Relaxed structures from a DFT study of a free-standing (001) film of 5 cation layers cut from monoclinic (P21/c) ZrO2; bare

They can include metastable forms, forms that only their symmetry keeps from distorting, and reference structures, such as a clean host or a free molecule. Many lattices were held, and may come from another functional. Learned potentials proposed many of the starting structures, and made any amorphous part.

A film (20 O and 10 Zr atoms), relaxed in r2SCAN+rVV10:
30
Lattice="5.1297 0 0 0 5.2336 0 0 0 26.7" pbc="T T F"
O 4.123 1.52 7.025
O 1.346 4.192 7.31
Zr 2.888 0.247 7.929
Zr 0.162 2.811 8.139
O 1.627 1.538 8.701
O 3.724 3.934 9.052
O 4.026 1.25 9.621
O 0.949 3.625 10.048
Zr 2.56 2.408 10.527
Zr 4.854 5.015 10.86
O 1.315 1.024 11.329
O 3.29 3.927 11.808
O 3.687 1.361 12.227
O 0.531 4.25 12.722
Zr 2.151 0.245 13.167
Zr 4.42 2.862 13.533
O 0.911 1.633 13.978
O 2.884 3.977 14.472
O 3.281 1.31 14.893
O 0.126 3.639 15.371
Zr 1.717 2.397 15.84
Zr 4.011 5.025 16.173
O 0.494 1.006 16.651
O 2.544 3.866 17.08
O 2.848 1.317 17.647
O 4.944 4.155 18
Zr 1.28 0.193 18.561
Zr 3.683 2.863 18.771
O 0.096 1.575 19.387
O 2.447 4.136 19.675
